Relaxed structures: Im-3m W(110) on P-4m2 AlGaAs2(100) [zincblende (110)]

6 cells of W(110) on 2 of AlGaAs2(100), with [1-1-1] along [001]; the film is strained by +3.7% and +3.3% in the plane and −2.5% along its normal. The learned potential PET-MAD placed the film on the substrate, for up to three pairs of terminations. DFT then relaxed up to 6 Å on each side of the interface, with the rest of the substrate held and the rest of the film rigid, and the same atoms of each slab alone.

The interface (Al12As24Ga12W36), relaxed in r2SCAN+rVV10:
84
Lattice="0 5.6719 0 -7.9918 0 0 0 0 50.4" pbc="T T F"
As -5.997 4.082 7.636
As -2.001 4.082 7.636
Ga -3.999 5.254 8.328
Ga -0.003 5.254 8.328
Al -5.994 2.846 9.767
Al -1.998 2.846 9.767
As -3.998 1.431 9.885
As -0.002 1.431 9.885
As -5.991 4.216 11.84
As -1.995 4.216 11.84
Ga -7.988 5.653 11.883
Ga -3.992 5.653 11.883
As -3.996 1.421 13.861
As 0 1.421 13.861
Al -5.994 2.836 13.861
Al -1.998 2.836 13.861
Ga -3.996 0 15.859
Ga 0 0 15.859
As -5.994 4.251 15.859
As -1.998 4.251 15.859
As -3.996 1.421 17.857
As 0 1.421 17.857
Al -5.994 2.836 17.857
Al -1.998 2.836 17.857
Ga -3.996 0 19.855
Ga 0 0 19.855
As -5.994 4.251 19.855
As -1.998 4.251 19.855
As -3.996 1.421 21.853
As 0 1.421 21.853
Al -5.994 2.836 21.853
Al -1.998 2.836 21.853
Ga -3.996 0 23.851
Ga 0 0 23.851
As -5.994 4.251 23.851
As -1.998 4.251 23.851
As -3.984 1.482 25.812
Al -6.038 2.811 25.841
As -0.036 1.392 25.866
Al -1.973 2.856 25.86
As -6.011 4.341 27.737
Ga -3.929 5.621 27.672
As -1.999 4.139 27.944
Ga -0.042 0.068 27.955
As -3.628 0.688 30.021
Al -3.048 3.176 30.033
As -7.94 1.419 30.051
Al -5.887 3.829 30.069
W -1.787 1.116 31.883
W -4.51 2.082 32.016
W -7.165 2.901 32.036
W -4.404 4.887 31.967
W -7.121 5.652 31.989
W -1.7 3.994 32.086
W -3.122 0.151 34.142
W -5.78 1.062 34.135
W -3.11 2.971 34.133
W -0.461 2.006 34.159
W -5.784 3.901 34.176
W -0.454 4.88 34.172
W -7.113 0.132 36.337
W -1.795 1.081 36.326
W -4.454 2.016 36.322
W -7.12 2.964 36.321
W -1.792 3.91 36.336
W -4.444 4.854 36.317
W -3.117 0.133 38.501
W -5.781 1.078 38.501
W -0.453 2.024 38.501
W -3.117 2.969 38.501
W -5.781 3.914 38.501
W -0.453 4.86 38.501
W -7.109 0.133 40.683
W -1.782 1.079 40.683
W -4.446 2.024 40.683
W -7.109 2.969 40.683
W -1.782 3.914 40.683
W -4.446 4.86 40.683
W -3.111 0.132 42.765
W -5.774 1.077 42.765
W -0.447 2.023 42.765
W -3.111 2.968 42.765
W -5.774 3.913 42.765
W -0.447 4.859 42.765

The strained slab of Im-3m W(110) alone (W36), relaxed in r2SCAN+rVV10:
36
Lattice="0 5.6719 0 -7.9918 0 0 0 0 24" pbc="T T F"
W -7.127 0.151 6.653
W -1.799 1.097 6.653
W -4.462 2.042 6.653
W -7.127 2.987 6.653
W -1.799 3.932 6.653
W -4.463 4.878 6.653
W -3.131 0.15 8.723
W -5.795 1.095 8.723
W -0.467 2.041 8.723
W -3.131 2.986 8.723
W -5.795 3.931 8.723
W -0.467 4.877 8.723
W -7.127 0.15 10.926
W -1.799 1.096 10.926
W -4.463 2.041 10.926
W -7.127 2.986 10.926
W -1.799 3.932 10.926
W -4.463 4.877 10.926
W -3.132 0.151 13.09
W -5.795 1.096 13.09
W -0.468 2.041 13.09
W -3.132 2.986 13.09
W -5.795 3.932 13.09
W -0.468 4.877 13.09
W -7.124 0.151 15.272
W -1.796 1.096 15.272
W -4.46 2.041 15.272
W -7.124 2.987 15.272
W -1.796 3.932 15.272
W -4.46 4.877 15.272
W -3.125 0.15 17.354
W -5.789 1.095 17.354
W -0.461 2.04 17.354
W -3.125 2.986 17.354
W -5.789 3.931 17.354
W -0.461 4.876 17.354

The interface (Al12As24Ga12W36), relaxed in r2SCAN+rVV10:
84
Lattice="0 5.6719 0 -7.9918 0 0 0 0 50.4" pbc="T T F"
As -4.005 1.241 7.611
As -0.009 1.241 7.611
Al -6.002 2.427 8.268
Al -2.006 2.427 8.268
Ga -3.996 0.022 9.758
Ga 0 0.022 9.758
As -5.995 4.26 9.85
As -1.999 4.26 9.85
As -3.999 1.405 11.825
As -0.003 1.405 11.825
Al -5.996 2.828 11.85
Al -2 2.828 11.85
Ga -3.996 0 13.836
Ga 0 0 13.836
As -5.994 4.251 13.836
As -1.998 4.251 13.836
As -3.996 1.421 15.834
As 0 1.421 15.834
Al -5.994 2.836 15.834
Al -1.998 2.836 15.834
Ga -3.996 0 17.832
Ga 0 0 17.832
As -5.994 4.251 17.832
As -1.998 4.251 17.832
As -3.996 1.421 19.83
As 0 1.421 19.83
Al -5.994 2.836 19.83
Al -1.998 2.836 19.83
Ga -3.996 0 21.827
Ga 0 0 21.827
As -5.994 4.251 21.827
As -1.998 4.251 21.827
As -3.996 1.421 23.826
As 0 1.421 23.826
Al -5.994 2.836 23.826
Al -1.998 2.836 23.826
As -1.996 4.264 25.803
Ga -7.989 5.652 25.811
Ga -3.987 5.653 25.789
As -5.983 4.245 25.859
As -3.974 1.402 27.756
As -0.035 1.438 27.77
Al -5.995 2.776 27.831
Al -2.008 2.865 27.79
Ga -3.598 0.37 29.904
As -2.298 4.048 29.955
Ga -0.01 0.787 30.09
As -6.062 3.472 30.175
W -1.698 0.178 32.013
W -4.294 4.049 31.957
W -4.393 1.248 32.094
W -6.997 2.112 32.097
W -1.629 2.947 32.071
W -6.995 4.972 32.053
W -5.662 0.215 34.196
W -0.353 1.134 34.222
W -3.005 2.122 34.186
W -5.666 3.081 34.212
W -0.337 3.992 34.197
W -2.997 4.949 34.179
W -1.681 0.218 36.37
W -4.34 1.166 36.377
W -6.997 2.106 36.373
W -1.67 3.053 36.373
W -4.331 4.004 36.375
W -7.002 4.943 36.38
W -5.667 0.219 38.55
W -0.339 1.165 38.55
W -3.003 2.11 38.55
W -5.667 3.055 38.55
W -0.339 4.001 38.55
W -3.003 4.946 38.55
W -1.668 0.22 40.732
W -4.332 1.165 40.732
W -6.995 2.11 40.732
W -1.668 3.056 40.732
W -4.332 4.001 40.732
W -6.995 4.946 40.732
W -5.66 0.218 42.813
W -0.333 1.164 42.813
W -2.996 2.109 42.813
W -5.66 3.054 42.813
W -0.333 4 42.813
W -2.996 4.945 42.813
